Relaxed structures from a DFT study of the aqueous cleavage of the Si-O bond of SiF-O at a corner of the cage Si4O6, whose other corners bear H (a cluster model of SiO2) by HF; 3 further explicit waters

They can include metastable forms and fragments. Learned potentials proposed many of the starting structures.

The reactants' complex (2 F, 10 H, 9 O and 4 Si atoms, singlet), relaxed in B3LYP-D4 in a continuum of water:
25
pbc="F F F"
F -0.069 -0.449 -2.922
Si 0.785 -0.043 -1.663
O 0.152 1.24 -0.869
Si 0.963 1.769 0.49
O 2.508 2.053 -0.066
Si 3.324 0.828 -0.825
O 3.27 -0.45 0.229
Si 1.791 -0.949 0.808
O 1.124 0.426 1.443
O 0.914 -1.258 -0.576
O 2.316 0.375 -2.077
F -1.814 1.199 1.555
O -2.338 -1.733 -0.755
O -1.181 -1.548 1.738
O -2.982 0.844 -0.523
H 0.382 2.934 1.13
H 4.664 1.183 -1.264
H 1.889 -2.074 1.721
H -2.315 1.083 0.663
H -1.934 -1.798 0.146
H -3.107 -2.323 -0.734
H -1.682 -1.953 2.462
H -1.329 -0.586 1.835
H -2.541 1.347 -1.227
H -2.789 -0.119 -0.717

The products' complex (2 F, 10 H, 9 O and 4 Si atoms, singlet), relaxed in B3LYP-D4 in a continuum of water:
25
pbc="F F F"
F -0.167 2.878 -0.695
Si 1.217 2.106 -0.759
O 1.891 2.024 0.708
Si 2.454 0.68 1.51
O 2.79 -0.387 0.288
Si 1.546 -0.836 -0.704
O 0.387 -1.435 0.29
Si 0.086 -1.132 1.905
O 1.21 0.012 2.331
O -1.422 -0.617 2.118
O 1.002 0.607 -1.331
F 2.124 2.956 -1.743
O -2.187 0.185 -1.937
O -1.923 -2.442 -1.149
O -2.467 1.211 0.569
H 3.598 1.005 2.348
H 1.921 -1.764 -1.76
H 0.299 -2.347 2.691
H -1.815 0.11 1.537
H -1.305 0.434 -2.253
H -2.114 -0.781 -1.739
H -1.682 -3.092 -1.827
H -1.108 -2.303 -0.632
H -1.974 2.045 0.599
H -2.364 0.884 -0.364

An intermediate (2 F, 10 H, 9 O and 4 Si atoms, singlet), relaxed in B3LYP-D4 in a continuum of water:
25
pbc="F F F"
F 2.675 -1.82 1.427
Si 1.683 -0.732 0.726
O 1.585 0.895 1.173
Si 1.25 2.063 0.075
O 2.493 2.08 -1.016
Si 2.838 0.602 -1.711
O 1.44 0.214 -2.54
Si 0.1 0.02 -1.591
O -0.063 1.483 -0.789
O 0.491 -1.066 -0.427
O 2.933 -0.453 -0.484
F 0.555 -1.145 1.984
O -1.988 -0.792 1.688
O -2.452 1.527 0.741
O -2.672 -2.384 -0.199
H 0.982 3.368 0.667
H 4.002 0.662 -2.589
H -1.097 -0.328 -2.345
H -1.001 -0.898 1.816
H -2.171 0.166 1.343
H -2.267 -1.449 0.949
H -2.421 2.235 1.404
H -1.688 1.689 0.148
H -1.899 -2.876 -0.523
H -3.31 -3.064 0.074

An intermediate (2 F, 10 H, 9 O and 4 Si atoms, singlet), relaxed in B3LYP-D4 in a continuum of water:
25
pbc="F F F"
F -0.49 2.586 0.596
Si -0.547 0.964 0.559
O -2.248 1.024 0.232
Si -3.174 -0.267 -0.118
O -2.429 -1.002 -1.418
Si -0.811 -1.296 -1.245
O -0.684 -2.205 0.138
Si -1.375 -1.636 1.542
O -2.954 -1.336 1.142
O -0.677 -0.168 1.792
O -0.117 0.16 -0.867
F 2.793 2.606 -0.538
O 1.829 1.403 -2.388
O 2.529 -1.15 1.287
O 1.251 1.104 1.066
H -4.581 0.021 -0.37
H -0.203 -1.926 -2.41
H -1.225 -2.553 2.663
H 2.412 2.137 -1.37
H 1.087 0.92 -1.953
H 1.417 1.984 -3.049
H 2.529 -1.471 2.203
H 2.091 -1.853 0.779
H 1.833 1.729 0.568
H 1.747 0.224 1.16

An intermediate (2 F, 10 H, 9 O and 4 Si atoms, singlet), relaxed in B3LYP-D4 in a continuum of water:
25
pbc="F F F"
F 1.177 0.314 1.672
Si 0.554 0.667 0.152
O -0.712 1.628 0.902
Si -2.262 1.737 0.455
O -2.281 2.203 -1.145
Si -1.319 1.275 -2.138
O -1.95 -0.264 -2.001
Si -1.971 -0.903 -0.472
O -2.852 0.174 0.429
O -0.428 -0.828 0.088
O 0.149 1.22 -1.458
F 1.913 -0.132 -0.521
O 2.984 -2.31 0.604
O 0.619 -2.848 1.19
O 1.716 2.255 0.236
H -3.084 2.612 1.287
H -1.337 1.748 -3.519
H -2.524 -2.253 -0.431
H 2.76 -1.474 0.131
H 1.65 -2.719 0.991
H 3.365 -2.902 -0.064
H 0.486 -2.814 2.155
H 0.153 -2.016 0.771
H 1.729 2.698 1.102
H 1.466 2.932 -0.417
